Relaxed surfaces of Pt2BF24P7 (Pm)

Miller indices refer to the conventional cell with roughly a = 7.0 Å, b = 11.8 Å, c = 7.2 Å, beta = 108.9°. A slab's termination, or an adsorbate's site, needn't be the most stable one. Unless it was free, the lattice is the bulk crystal's, which may come from another functional.

A (010) slab (1 B, 24 F, 7 P and 2 Pt atoms), relaxed in r2SCAN+rVV10 with the first 12 atoms held:
34
Lattice="6.9917 0 0 2.2907 6.4598 0 0 0 25.9156" pbc="T T F"
F 1.647 2.516 11.271
F 6.084 6.104 11.294
F 4.111 4.253 12.069
P 3.063 5.407 12.053
F 3.837 6.445 12.91
F 4.416 1.63 13.084
F 6.362 2.943 13.154
F 2.131 4.821 13.157
P 5.42 2.187 14.137
F 6.282 0.901 14.319
F 1.663 2.519 14.768
F 6.194 5.861 14.767
F 2.071 4.792 7.101
F 1.438 0.001 7.343
F 4.098 4.257 8.128
P 3.016 5.374 8.191
F 1.598 2.514 8.997
F 6.067 6.261 8.97
B 1.022 2.791 10.148
Pt 2.111 5.949 10.133
P 4.715 0.182 10.158
F 4.374 1.695 10.237
F 6.807 3.312 10.169
P 2.426 3.206 15.94
Pt 4.645 3.219 15.945
F 1.654 4.563 15.942
P 5.322 5.325 15.944
F 4.245 6.452 15.946
F 1.661 2.542 17.126
F 6.193 5.862 17.121
F 6.291 0.93 17.649
P 5.403 2.2 17.778
F 4.381 1.661 18.82
F 6.302 3.009 18.758

A (010) slab (1 B, 24 F, 7 P and 2 Pt atoms), relaxed in r2SCAN+rVV10 with the first 13 atoms held:
34
Lattice="6.9917 0 0 2.2907 6.4598 0 0 0 25.395" pbc="T T F"
P 4.707 0.143 11.296
F 4.316 1.645 11.296
B 1.04 2.778 11.296
F 6.816 3.28 11.296
Pt 2.124 5.973 11.296
F 1.647 2.516 12.433
F 6.084 6.104 12.456
F 4.111 4.253 13.231
P 3.063 5.407 13.216
F 3.837 6.445 14.072
F 4.416 1.63 14.247
F 6.362 2.943 14.316
F 2.131 4.821 14.319
F 7.197 2.048 6.789
P 5.901 2.686 7.413
F 6.599 3.875 8.162
F 2.098 5.057 8.164
F 1.588 0.071 8.584
F 5.784 1.709 8.652
F 3.999 4.252 9.246
P 3.029 5.475 9.341
F 6.088 6.123 10.123
F 1.643 2.523 10.154
P 5.323 2.334 15.31
F 6.12 1.076 15.759
F 1.368 2.329 16.419
F 6.062 6.411 16.709
Pt 4.36 3.64 16.809
F 8.293 4.598 16.983
P 2.219 3.36 17.226
P 5.27 5.452 17.655
F 2.061 0.096 18.278
F 1.728 2.976 18.653
F 6.284 5.346 18.831

A (10-1) slab (2 B, 48 F, 14 P and 4 Pt atoms), relaxed in r2SCAN+rVV10 with the first 26 atoms held:
68
Lattice="7.9893 0 0 0 11.6231 0 0 0 26.5416" pbc="T T F"
F 1.159 5.812 11.559
P 6.529 0 11.677
P 2.711 5.812 11.724
F 6.395 1.16 12.709
F 2.817 4.634 12.739
F 2.817 6.989 12.739
F 6.395 10.463 12.709
F 2.81 1.138 12.755
F 6.656 4.634 12.763
F 6.656 6.989 12.763
F 2.81 10.485 12.755
B 2.241 0 13.091
F 1.12 0 13.778
P 6.573 5.812 13.782
F 5.027 5.812 13.987
F 4.797 2.776 14.325
F 1.125 3.021 14.344
F 1.125 8.602 14.344
F 4.797 8.847 14.325
F 6.731 1.936 15.393
F 6.731 9.687 15.393
P 1.182 4.004 15.55
F 2.729 4.186 15.61
Pt 7.878 5.812 15.568
F 2.729 7.438 15.61
P 1.182 7.619 15.55
F 2.684 4.636 7.116
F 2.684 6.987 7.116
P 2.613 5.812 8.136
F 1.073 5.812 8.368
F 0.894 2.672 8.59
F 5.291 3.085 8.603
F 5.291 8.538 8.603
F 0.894 8.951 8.59
F 2.866 1.9 9.621
F 2.866 9.723 9.621
P 5.303 4.03 9.843
P 5.303 7.593 9.843
P 1.324 1.895 9.868
F 6.844 4.253 9.916
Pt 3.975 5.812 9.892
F 6.844 7.37 9.916
P 1.324 9.728 9.868
Pt 0.316 0 10.359
F 5.186 2.938 10.948
F 1.298 3.064 10.896
F 1.298 8.559 10.896
F 5.186 8.685 10.948
F 5.09 0 11.096
P 5.181 1.921 15.565
P 5.181 9.702 15.565
Pt 4.174 0 16.008
F 1.052 2.957 16.697
F 5.11 3.035 16.653
F 5.11 8.588 16.653
F 1.052 8.666 16.697
F 0.986 0 16.769
F 5.089 5.812 17.321
P 2.418 0 17.369
P 6.642 5.812 17.422
F 6.625 1.138 18.289
F 6.625 10.485 18.289
F 2.268 1.161 18.392
F 6.804 4.636 18.43
F 6.804 6.987 18.43
F 2.268 10.462 18.392
B 6.057 0 18.622
F 4.959 0 19.345

A (100) slab (2 B, 48 F, 14 P and 4 Pt atoms), relaxed in r2SCAN+rVV10 with the first 28 atoms held:
68
Lattice="6.9917 0 0 0 11.6231 0 0 0 27.8833" pbc="T T F"
F 4.526 0 11.935
P 0.131 5.812 12.012
Pt 2.354 5.812 11.992
F 4.072 3.021 12.272
F 4.072 8.602 12.272
B 5.741 0 12.436
F 6.348 1.138 12.699
F 6.364 4.634 12.695
F 6.364 6.989 12.695
F 6.348 10.485 12.699
P 3.13 4.004 13.028
P 3.13 7.619 13.028
F 2.025 0 13.57
F 2.125 2.951 13.585
F 2.125 8.672 13.585
F 3.991 4.186 14.314
F 3.991 7.438 14.314
P 2.416 0 15.072
F 6.248 2.776 15.229
F 6.656 5.812 15.216
F 6.248 8.847 15.229
F 1.502 1.16 15.57
F 1.502 10.463 15.57
Pt 4.534 0 15.701
F 1.612 4.634 15.814
F 1.612 6.989 15.814
P 5.473 1.92 16.268
P 5.473 9.703 16.268
F 4.399 0 7.085
P 4.631 0 8.625
F 1.311 2.752 8.701
F 1.98 5.812 8.739
F 1.311 8.871 8.701
F 3.667 1.166 9.007
F 3.667 10.457 9.007
Pt 6.703 0 9.371
F 3.92 4.632 9.354
F 3.92 6.991 9.354
P 0.63 1.949 9.847
P 0.63 9.674 9.847
P 3.046 5.812 9.878
F 6.69 3.067 10.402
F 6.69 8.557 10.402
F 6.339 5.812 10.663
F 1.749 2.078 10.923
F 1.749 9.545 10.923
P 0.739 5.812 16.351
F 4.542 3.027 16.848
F 4.542 8.596 16.848
F 4.006 5.812 17.221
F 6.521 1.937 17.421
F 6.521 9.686 17.421
F 2.215 0 18.277
Pt 0.07 5.812 18.463
P 4.841 5.812 18.538
B 3.45 0 18.73
F 1.765 3.006 18.782
F 1.765 8.618 18.782
F 4.059 1.137 18.987
F 4.059 10.486 18.987
F 4.109 4.638 19.258
F 4.109 6.985 19.258
P 0.828 4.004 19.522
P 0.828 7.619 19.522
F 6.795 2.977 20.089
F 6.795 8.646 20.089
F 1.676 4.192 20.815
F 1.676 7.431 20.815

A (110) slab (2 B, 48 F, 14 P and 4 Pt atoms), relaxed in r2SCAN+rVV10 with the first 31 atoms held:
68
Lattice="6.9917 0 0 2.2907 13.2976 0 0 0 26.7381" pbc="T T F"
F 1.581 7.234 11.227
F 3.954 10.471 11.175
F 3.837 5.558 11.343
F 8.653 12.087 11.588
P 3.063 4.305 11.835
P 7.711 10.86 11.771
F 6.816 1.593 12.761
F 6.194 6.897 12.756
F 4.246 8.217 12.806
F 8.572 10.077 12.807
F 6.706 11.51 12.77
F 1.647 0.228 12.876
F 4.111 3.758 12.851
F 2.131 4.984 12.883
B 1.04 1.35 13.199
P 5.321 7.668 13.793
F 6.194 8.956 13.901
F 1.647 2.217 13.982
F 4.316 0.799 14.19
F 3.837 10.864 14.292
F 6.362 4.07 14.523
F 1.642 7.292 14.471
F 6.084 12.111 15.375
P 4.707 0.069 15.503
F 4.416 3.371 15.637
Pt 4.644 6.645 15.634
F 2.131 9.859 15.592
P 3.063 11.108 15.616
P 5.42 4.562 15.661
F 1.663 5.275 15.677
P 2.422 6.636 15.652
F 8.539 10.123 7.123
F 6.582 11.424 7.165
P 7.643 10.862 8.159
F 8.5 12.153 8.32
F 6.72 3.977 8.494
F 3.705 0.736 8.574
F 3.937 10.423 8.82
F 1.638 7.191 8.873
F 6.143 1.914 9.478
P 7.015 3.171 9.791
F 4.382 12.988 9.947
P 3.025 0.939 9.959
F 6.688 6.524 10.002
P 7.707 7.706 10.019
F 3.971 8.412 10.023
P 4.722 9.78 10.006
Pt 6.943 9.793 9.98
Pt 2.112 2.888 10.432
F 5.999 3.856 10.753
F 4.142 0.332 10.862
Pt 9.114 13.062 16.059
F 3.789 0.843 16.497
F 4.113 10.528 16.612
F 1.661 7.316 16.83
F 6.27 4.093 16.88
F 1.557 2.409 16.953
F 6.323 8.926 17.315
P 0.781 1.177 17.489
P 5.389 7.691 17.456
F 6.753 11.751 18.233
F 8.64 10.479 18.373
F 1.829 0.642 18.506
F 6.852 1.888 18.521
F 6.236 6.885 18.485
F 4.358 8.296 18.453
B 7.984 11.581 18.663
F 8.536 12.483 19.445

A (001) slab (2 B, 48 F, 14 P and 4 Pt atoms), relaxed in r2SCAN+rVV10 with the first 34 atoms held:
68
Lattice="6.8539 0 0 0 11.6231 0 0 0 29.8269" pbc="T T F"
F 4.29 3.021 12.097
F 4.29 8.602 12.097
F 3.821 0 12.412
F 6.242 4.186 12.703
F 6.242 7.438 12.703
Pt 0.514 0 13.679
B 3.888 0 13.726
F 2.013 5.812 13.7
F 1.598 3.023 14.071
F 1.598 8.6 14.071
F 3.933 1.138 14.385
F 3.924 4.634 14.399
F 3.924 6.989 14.399
F 3.933 10.485 14.385
P 0.735 1.92 14.753
P 0.735 9.703 14.753
P 3.026 5.812 14.886
F 6.351 2.776 15.136
F 6.351 8.847 15.136
F 6.202 5.812 15.517
F 1.472 1.936 16.127
F 1.472 9.687 16.127
P 0.053 5.812 16.908
Pt 2.264 5.812 16.974
F 3.861 0 17.192
F 3.842 2.951 17.291
F 3.842 8.672 17.291
F 5.921 1.16 17.367
F 5.921 10.463 17.367
F 6.114 4.634 17.553
F 6.114 6.989 17.553
P 5.146 0 18.062
P 2.981 4.004 18.052
P 2.981 7.619 18.052
F 4.197 5.812 7.159
F 6.142 4.632 7.753
F 6.142 6.991 7.753
P 5.276 5.812 8.282
F 1.622 5.812 9.009
P 2.372 5.812 10.378
Pt 4.585 5.812 10.398
F 6.316 0 10.558
F 6.167 2.949 10.697
F 6.167 8.674 10.697
F 1.512 1.165 10.808
F 1.512 10.459 10.808
F 1.597 4.632 11.041
F 1.597 6.991 11.041
P 0.719 0 11.47
P 5.316 4.007 11.464
P 5.316 7.616 11.464
F 1.947 3.03 18.69
F 1.947 8.593 18.69
F 1.463 0 18.916
F 3.896 4.182 19.3
F 3.896 7.441 19.3
B 1.479 0 20.231
Pt 5.071 0 20.27
F 6.064 3.076 20.765
F 6.064 8.547 20.765
F 1.513 1.137 20.892
F 1.513 10.486 20.892
P 5.254 1.904 21.388
P 5.254 9.719 21.388
F 3.958 2.665 21.783
F 3.958 8.958 21.783
F 5.958 1.902 22.777
F 5.958 9.722 22.777

A (11-1) slab (3 B, 72 F, 21 P and 6 Pt atoms), relaxed in r2SCAN+rVV10 with the first 60 atoms held:
102
Lattice="7.9893 0 0 4.1141 12.925 0 0 0 32.3169" pbc="T T F"
Pt 4.002 5.225 11.985
F 5.239 8.271 12.104
F 8.911 8.499 12.194
B 6.355 11.535 12.298
F 6.924 12.705 12.494
F 10.509 12.746 12.463
F 6.843 6.669 12.734
P 5.296 6.859 12.759
F 5.234 11.235 12.917
F 9.149 4.506 13.463
F 2.856 8.787 13.523
P 2.711 4.434 13.611
P 9.295 8.728 13.681
F 2.817 2.932 14.01
F 6.656 2.921 14.031
F 5.155 7.307 14.245
F 9.22 7.255 14.186
F 4.797 0.567 14.622
F 1.125 0.779 14.746
Pt 8.284 10.268 14.904
F 2.817 5.049 15.039
F 6.656 5.039 15.061
F 10.845 12.269 15.216
P 9.295 12.181 15.361
P 6.573 3.534 15.462
F 5.027 3.445 15.646
F 5.085 9.929 15.6
P 6.529 9.681 16.111
P 1.182 1.135 16.261
F 2.729 1.272 16.395
F 6.395 8.186 16.531
F 2.81 8.186 16.583
F 5.155 12.615 16.826
F 9.22 12.693 16.831
Pt 7.878 2.753 17.068
F 9.114 5.798 17.188
F 4.797 6.026 17.278
B 10.23 9.063 17.382
F 6.395 10.273 17.546
F 10.799 10.233 17.578
F 2.729 4.197 17.817
P 9.172 4.386 17.843
F 9.109 8.762 18.001
F 5.035 2.034 18.547
F 6.731 6.315 18.606
P 6.586 1.962 18.695
P 5.181 6.255 18.765
F 2.542 0.448 19.114
F 6.692 0.459 19.093
F 5.106 4.782 19.27
F 9.03 4.835 19.329
F 4.797 11.02 19.706
F 9.114 11.231 19.83
Pt 4.17 7.796 19.987
F 2.542 2.566 20.145
F 6.692 2.576 20.123
F 6.731 9.796 20.3
P 5.181 9.708 20.444
P 2.458 1.061 20.546
F 8.96 7.457 20.684
F 5.168 10.876 7.286
F 7.145 10.965 8.579
P 5.6 10.979 8.777
F 2.75 5.385 8.954
F 5.442 9.484 9.182
F 8.87 2.8 9.343
F 5.355 3.385 9.623
F 2.952 1.857 9.948
F 2.743 7.503 9.978
Pt 4.624 12.57 9.965
P 1.43 1.634 10.214
P 2.664 6 10.384
F 9.393 12.544 10.372
F 9.11 5.9 10.573
P 10.734 12.138 11.045
P 5.355 3.672 11.156
F 6.894 3.855 11.328
F 10.366 10.668 11.415
F 1.38 2.318 11.612
F 6.97 10.63 11.563
F 5.253 2.198 11.651
F 0.913 0.973 20.729
P 2.41 7.195 21.207
P 9.179 11.602 21.342
F 10.727 11.738 21.475
F 2.269 5.7 21.613
F 6.631 5.757 21.563
F 5.109 10.231 21.912
F 9.049 10.162 21.925
Pt 3.778 0.295 22.149
F 4.931 3.363 22.303
B 6.053 6.634 22.354
F 6.616 7.805 22.556
F 10.26 7.784 22.64
F 6.6 1.807 22.905
P 5.049 1.944 22.935
F 4.949 6.318 22.995
F 5.081 12.54 23.696
P 6.63 12.443 23.811
F 6.737 10.948 24.228
F 4.898 2.361 24.429
F 2.669 0.152 25.225

A (021) slab (3 B, 72 F, 21 P and 6 Pt atoms), relaxed in r2SCAN+rVV10 with the first 60 atoms held:
102
Lattice="6.8539 0 0 2.1804 17.5725 0 0 0 31.1319" pbc="T T F"
F 3.777 12.474 11.578
P 4.57 11.212 12.035
P 2.915 17.112 12.05
Pt 6.782 11.262 12.079
F 3.861 2.638 12.223
F 6.115 7.24 12.249
F 8.422 14.076 12.393
F 3.779 15.87 12.426
P 5.146 3.291 12.798
F 8.531 16.833 12.945
F 1.472 0.56 12.97
F 4.014 7.876 13.14
F 5.921 2.003 13.209
F 3.777 10.916 13.345
F 1.484 3.996 13.42
P 5.252 7.022 13.529
F 1.596 6.228 13.871
F 6.104 15.051 13.851
P 7.498 10.874 14.147
Pt 5.031 4.946 14.258
B 1.551 4.981 14.289
F 4.193 13.748 14.272
F 5.989 8.063 14.425
F 1.505 9.607 14.434
F 3.842 0.761 14.501
F 1.568 11.925 14.832
P 5.206 14.638 15.056
F 6.471 10.7 15.305
F 1.954 1.762 15.477
F 8.382 15.111 15.474
F 1.596 4.723 15.578
F 6.104 13.494 15.617
P 2.981 0.635 15.794
F 3.585 8.48 15.827
F 8.294 17.417 15.937
P 5.252 4.482 16.409
P 2.234 16.154 16.393
Pt 4.445 16.204 16.437
F 1.524 7.581 16.581
F 3.779 12.182 16.608
F 3.905 1.446 16.752
F 6.115 3.24 16.785
P 2.809 8.233 17.157
F 4.014 4.203 17.304
F 5.989 5.502 17.329
F 1.677 12.818 17.498
F 3.585 6.945 17.568
F 8.294 15.859 17.703
F 6.002 8.938 17.779
P 2.915 11.964 17.887
F 1.587 2.421 18.21
F 6.113 11.17 18.23
P 5.161 15.816 18.506
F 6.53 1.118 18.63
Pt 2.694 9.889 18.617
B 6.068 9.923 18.647
F 3.652 13.005 18.784
F 6.022 14.549 18.792
F 1.505 5.703 18.86
F 6.085 16.868 19.191
F 3.759 16.141 7.112
F 1.74 2.306 7.884
F 8.57 15.237 7.876
P 2.999 15.898 8.45
F 6.46 2.869 8.726
F 3.778 14.623 8.883
P 0.868 2.072 9.153
F 6.162 16.601 9.156
F 1.537 10.157 9.447
F 4.049 1.262 9.59
F 6.473 8.872 9.874
Pt 2.811 17.569 9.892
B 3.986 0.02 10.02
F 1.551 3.143 10.054
F 8.345 13.4 10.137
P 7.522 9.712 10.659
F 3.858 10.173 11.115
F 6.458 14.382 11.121
F 1.56 8.542 11.166
F 6.139 17.347 11.311
P 7.496 13.264 11.439
F 5.902 3.542 11.458
P 0.686 2.012 19.412
F 4.126 15.646 19.655
F 3.846 2.521 19.819
F 6.475 6.707 19.856
F 6.099 9.666 19.936
F 1.574 0.865 19.983
F 3.815 4.843 20.223
P 7.505 5.578 20.156
P 4.567 3.57 20.719
Pt 6.777 3.577 20.79
P 2.895 9.484 20.787
F 1.575 6.392 21.113
F 3.738 8.26 21.245
F 1.621 9.258 21.645
F 3.597 10.548 21.683
F 3.743 3.333 22.023
P 0.588 3.147 22.87
F 1.454 1.886 23.156
F 1.447 4.194 23.636
F 6.353 2.918 23.959

A (120) slab (3 B, 72 F, 21 P and 6 Pt atoms), relaxed in r2SCAN+rVV10 with the first 51 atoms held:
102
Lattice="6.9917 0 0 -2.4104 17.3785 0 0 0 30.2718" pbc="T T F"
F 4.111 4.456 12.079
F 4.421 14.138 12.333
F 4.316 1.223 12.384
F 2.131 5.606 12.508
F 1.647 2.631 12.648
F 3.954 11.349 12.675
P -1.638 15.311 12.761
F 1.383 16.338 12.86
F -0.798 7.456 13.01
P 4.707 0.106 13.389
P 0.719 11.524 13.366
F 4.246 8.688 13.486
F -0.59 14.443 13.522
F 1.661 12.744 13.591
F 6.362 4.208 13.762
Pt 4.414 17.017 13.81
F 1.581 10.447 14.091
P 5.321 7.848 14.241
F -0.286 11.814 14.521
F 3.793 0.512 14.585
F 4.416 3.186 14.588
F 1.642 7.272 14.759
F -0.798 9.032 14.761
P 5.42 4.304 14.998
F 1.663 4.973 15.245
F 3.937 13.685 15.277
P 0.772 0.501 15.616
F 1.547 1.846 15.558
Pt 4.644 6.283 15.65
F 2.115 15.015 15.611
P 2.422 6.268 15.663
F 3.837 10.708 15.751
B 3.331 14.642 15.947
F 6.282 3.469 15.993
F -0.59 17.032 16.4
F 2.131 9.335 16.654
F -0.385 13.799 16.705
F 6.832 0.804 16.828
F 1.663 6.547 16.995
F 3.937 15.207 16.968
P 3.063 10.509 17.082
F -0.908 11.536 17.18
F 3.903 2.654 17.33
P 5.42 6.722 17.686
P 0.006 12.682 17.709
F 1.955 3.886 17.806
F 4.111 9.641 17.842
F -0.629 7.941 17.911
Pt 2.124 12.215 18.13
F 1.661 16.785 18.082
F -0.71 5.644 18.411
F 3.617 2.635 7.227
F -0.186 5.877 8.017
F 2.05 1.159 8.202
F 5.978 3.695 8.359
P 2.945 2.368 8.602
F 1.552 12.368 8.739
P -0.033 4.708 9.031
F -0.39 13.603 9.21
F 4.086 1.552 9.277
F 1.594 9.065 9.352
Pt 2.008 4.105 9.604
P 0.661 12.733 9.962
F 5.975 5.203 10.133
F -0.349 8.054 10.193
F 3.928 12.093 10.44
F 1.532 13.888 10.54
P 0.683 9.146 10.614
F 3.972 9.796 10.901
F 3.703 6.514 10.992
F 1.498 0.999 11.069
P 2.982 5.167 11.278
Pt -0.053 11.121 11.319
P 4.719 11.094 11.341
F -0.26 2.41 11.408
F -0.877 15.506 11.423
F 1.549 8.269 11.568
B 0.97 2.036 11.689
P 3.025 3.04 18.56
F 4.413 7.009 18.838
F -0.911 13.092 18.901
F -0.305 15.767 18.893
F 6.297 2.442 19.126
F 3.896 4.219 19.089
P 0.705 16.879 19.308
F 1.649 9.019 19.499
F 6.35 0.137 19.622
F -0.242 10.265 19.761
F 3.846 14.43 19.838
P 3.072 13.088 19.941
P 0.117 1.443 20.008
Pt 2.336 1.473 19.966
B 0.987 9.969 20.121
F 1.543 16.034 20.313
F 4.121 12.253 20.73
F 2.151 13.424 21.148
F 1.534 10.577 21.152
F 6.377 1.718 21.359
P 3.056 1.912 22.026
F 3.942 3.167 22.276
F 3.927 0.862 22.775
F 2.001 2.16 23.144

A (12-1) slab (3 B, 72 F, 21 P and 6 Pt atoms), relaxed in r2SCAN+rVV10 with the first 36 atoms held:
102
Lattice="7.9893 0 0 0.2389 16.2152 0 0 0 28.0474" pbc="T T F"
F 1.161 15.091 11.167
B 6.355 1.726 12.218
F 3.095 14.948 12.519
F 5.234 1.247 12.711
P 1.421 6.823 12.721
P 6.812 9.352 12.714
F 1.47 13.285 12.669
F 5.394 13.316 12.741
P 1.545 14.842 12.651
F 2.519 2.824 12.754
F 6.924 2.776 12.771
F 1.28 5.274 12.804
F 5.345 5.346 12.833
F 3.056 10.923 12.787
F 6.895 10.907 12.805
F 2.968 6.912 12.891
F 5.266 9.209 12.86
Pt 0.127 8.106 13.994
Pt 0.534 15.922 14.295
F 5.324 15.381 14.85
F 0.922 2.856 15.039
F 1.364 10.961 15.062
F 2.856 1.508 15.219
F 5.239 3.018 15.223
F 2.781 5.276 15.215
F 6.931 5.293 15.198
F 5.274 6.96 15.173
F 2.968 9.243 15.158
P 1.421 9.415 15.242
F 5.036 11.149 15.219
F 3.049 13.418 15.237
F 6.633 13.434 15.188
P 1.306 1.38 15.328
P 6.825 6.845 15.291
P 6.768 14.986 15.257
B 2.48 14 16.27
F 5.326 11.003 7.08
F 2.971 13.33 7.144
F 5.15 2.709 7.244
F 7.121 2.407 8.511
F 5.437 0.793 8.607
P 5.441 10.841 8.625
P 5.576 2.341 8.693
F 5.301 9.291 8.691
F 6.991 10.934 8.739
P 2.872 13.417 8.696
F 1.324 13.294 8.823
F 2.989 14.965 8.835
Pt 4.176 12.115 9.94
Pt 4.572 3.456 10.319
F 1.346 3.289 10.736
F 4.963 6.639 10.872
F 5.502 14.925 11.023
F 2.333 1.182 11.108
F 3.047 9.272 11.105
F 1.365 10.904 11.143
F 7.055 13.168 11.076
F 6.964 1.105 11.228
P 2.702 2.695 11.211
F 6.997 5.502 11.186
F 1.371 6.961 11.17
F 6.886 9.222 11.16
P 2.921 10.821 11.238
P 5.514 13.375 11.188
P 5.464 5.225 11.284
F 6.934 11.014 16.613
F 5.317 9.342 16.721
P 5.381 10.9 16.714
P 5.309 2.889 16.774
P 2.712 5.409 16.769
F 6.929 6.981 16.839
F 1.28 9.372 16.792
F 1.352 13.529 16.756
F 3.041 15.055 16.818
F 6.633 15.097 16.805
F 5.168 1.339 16.871
F 1.235 1.409 16.886
F 6.858 2.964 16.938
F 1.167 5.259 16.926
F 2.784 6.964 16.857
Pt 4.031 4.177 18.05
Pt 4.327 11.982 18.332
F 1.102 11.512 18.751
F 4.855 15.148 19.022
F 6.858 5.363 19.238
F 5.191 7.031 19.178
F 6.771 9.577 19.242
F 2.868 1.367 19.3
F 1.216 3.05 19.305
P 5.308 5.485 19.318
P 2.51 11.135 19.287
P 2.766 2.917 19.381
F 2.35 9.591 19.374
P 5.272 13.696 19.382
F 6.818 13.868 19.36
B 6.16 10.174 20.242
F 5.052 9.669 20.737
F 6.702 11.237 20.797
F 2.271 11.435 20.797
F 2.923 3.067 20.924
F 5.165 5.397 20.867
F 5.089 13.772 20.927

A (101) slab (3 B, 72 F, 21 P and 6 Pt atoms), relaxed in r2SCAN+rVV10 with the first 37 atoms held:
102
Lattice="11.6231 0 0 0 11.3089 0 0 0 27.9556" pbc="T T F"
B 0 8.868 12.296
F 1.16 2.829 12.447
F 10.463 2.829 12.447
P 0 1.794 12.56
P 5.812 3.898 12.648
F 4.634 2.877 12.71
F 6.989 2.877 12.71
P 5.812 7.492 12.737
F 4.186 0.068 12.837
F 7.438 0.068 12.837
F 1.936 5.505 12.84
F 9.687 5.505 12.84
F 1.138 8.52 12.858
F 4.634 8.505 12.865
F 6.989 8.505 12.865
F 10.485 8.52 12.858
Pt 5.812 5.656 13.99
Pt 0 0.415 14.286
F 2.776 10.048 14.878
F 8.847 10.048 14.878
F 0 6.827 15.097
F 5.812 9.705 15.101
F 3.023 1.068 15.237
F 8.6 1.068 15.237
F 5.812 1.621 15.177
F 0 3.841 15.184
F 3.021 4.405 15.201
F 8.602 4.405 15.201
F 2.951 6.753 15.167
F 8.672 6.753 15.167
P 4.004 5.611 15.284
P 7.619 5.611 15.284
P 1.92 11.277 15.288
P 9.703 11.277 15.288
B 0 3.129 16.29
F 1.16 8.399 16.441
F 10.463 8.399 16.441
F 5.812 1.557 7.142
F 5.812 9.644 7.156
F 0 7.315 7.278
F 1.168 8.914 8.572
F 10.455 8.914 8.572
P 5.812 1.75 8.688
P 0 7.895 8.721
P 5.812 9.451 8.703
F 4.633 2.764 8.78
F 6.99 2.764 8.78
F 4.632 8.438 8.792
F 6.991 8.438 8.792
Pt 5.812 11.261 9.997
Pt 0 6.435 10.385
F 2.641 4.553 10.784
F 8.983 4.553 10.784
F 2.978 1.143 11.123
F 8.645 1.143 11.123
F 0 1.267 11.099
F 5.812 4.123 11.103
F 5.812 7.357 11.185
F 2.987 10.114 11.243
F 8.636 10.114 11.243
P 1.902 5.816 11.313
P 9.721 5.816 11.313
F 3.106 6.807 11.293
F 8.517 6.807 11.293
F 0 9.673 11.252
P 4.007 11.291 11.291
P 7.617 11.291 11.291
P 0 7.361 16.556
P 5.812 9.491 16.647
P 5.812 1.768 16.73
F 4.636 8.468 16.721
F 6.988 8.468 16.721
F 1.137 2.769 16.843
F 10.486 2.769 16.843
F 4.184 5.638 16.831
F 7.439 5.638 16.831
F 1.939 11.075 16.834
F 9.684 11.075 16.834
F 4.64 2.788 16.858
F 6.983 2.788 16.858
Pt 5.812 11.251 17.99
Pt 0 5.952 18.261
F 2.676 4.139 18.808
F 8.947 4.139 18.808
F 0 9.329 19.053
F 2.968 1.063 19.202
F 8.655 1.063 19.202
F 3.037 10.014 19.247
F 8.586 10.014 19.247
P 1.899 5.401 19.271
P 9.724 5.401 19.271
F 3.067 6.427 19.295
F 8.556 6.427 19.295
P 4.015 11.224 19.306
P 7.608 11.224 19.306
B 0 8.53 20.098
F 1.137 8.161 20.646
F 10.486 8.161 20.646
F 1.867 5.107 20.801
F 9.756 5.107 20.801
F 4.224 11.26 20.849
F 7.399 11.26 20.849

A (111) slab (3 B, 72 F, 21 P and 6 Pt atoms), relaxed in r2SCAN+rVV10 with the first 53 atoms held:
102
Lattice="11.3089 0 0 -5.7389 12.2901 0 0 0 29.6072" pbc="T T F"
F -1.068 2.452 12.001
F 6.903 2.461 11.967
B 2.441 11.54 12.015
F 2.788 10.282 12.176
P -1.794 11.455 12.264
P 5.698 3.364 12.364
F 2.91 0.298 12.535
F 1.604 5.133 12.778
F 8.527 0.144 12.916
F -1.621 5.108 12.85
F 0.233 0.904 13.158
P 5.698 6.783 13.539
F 1.261 8.076 13.554
F -1.068 7.726 13.813
F 6.903 7.739 13.78
F 4.556 7.817 13.77
F 5.671 3.033 13.887
F 2.862 3.498 13.912
Pt -0.415 10.894 13.897
F 8.543 3.448 14.058
P 1.841 4.632 14.236
P 0.032 8.752 14.22
P -1.753 4.603 14.32
F 2.862 5.726 14.677
F -3.841 10.602 14.746
F 4.482 10.63 14.664
F 8.543 5.675 14.823
F 5.671 6.108 14.943
F 7 1.037 15.359
P 5.771 0.094 15.468
Pt 0.083 4.196 15.505
F 2.91 9.096 15.557
F 10.294 1.108 15.688
F 1.333 1.163 15.744
F 0.233 8.235 15.677
F 4.671 1.154 15.778
B -3.129 10.243 15.792
F -2.782 8.984 15.953
P 3.945 10.157 16.041
P 0.128 2.066 16.141
F 2.91 11.291 16.312
F 4.118 3.81 16.627
F 7.343 3.835 16.555
F -2.782 11.136 16.693
F 0.233 11.896 16.935
P 0.128 5.485 17.316
F 7 6.778 17.331
F -1.015 6.519 17.547
F 1.333 6.442 17.557
F 4.671 6.428 17.59
F 0.101 1.735 17.664
F 8.6 2.2 17.689
Pt 5.324 9.596 17.674
F 9.819 1.089 7.32
F 2.419 11.852 8.032
P 9.214 0.53 8.64
F 8.24 1.697 8.975
F 4.018 6.207 8.992
F 7.253 6.497 9.045
F 6.771 9.537 9.582
F 4.517 8.886 9.851
F 8.51 4.869 10.183
Pt 4.906 12.122 10.177
F 2.885 4.602 10.275
P 5.492 10.002 10.337
P 3.85 5.807 10.488
P 7.461 5.977 10.5
F 2.792 6.876 10.888
F -1.258 11.932 10.887
F -2.867 7.085 10.988
F 1.651 11.881 11.017
F 1.205 2.201 11.426
P -0.049 1.319 11.683
Pt 5.673 5.49 11.728
F 5.795 9.386 11.736
F -2.817 10.389 11.761
F 4.561 2.402 11.901
F 2.95 2.145 17.823
P 7.562 3.32 18.012
P 5.77 7.455 17.995
P 3.976 3.288 18.09
F 1.952 9.333 18.412
F 8.572 4.415 18.476
F 2.963 4.353 18.609
F 0.104 4.809 18.718
F -4.163 11.934 19.073
Pt 5.802 2.862 19.276
P 5.874 11.062 19.251
B 2.724 8.996 19.422
F 5.991 6.935 19.45
F -1.049 12.064 19.5
F 1.308 12.123 19.547
F 3.068 7.739 19.599
F 4.852 12.168 19.636
P 5.837 0.734 19.929
F 3.097 9.902 20.299
F 6.148 10.538 20.692
P 5.808 4.119 21.114
F 4.657 5.141 21.343
F 7.013 5.061 21.4
F 5.815 0.429 21.457
F 5.752 3.41 22.499
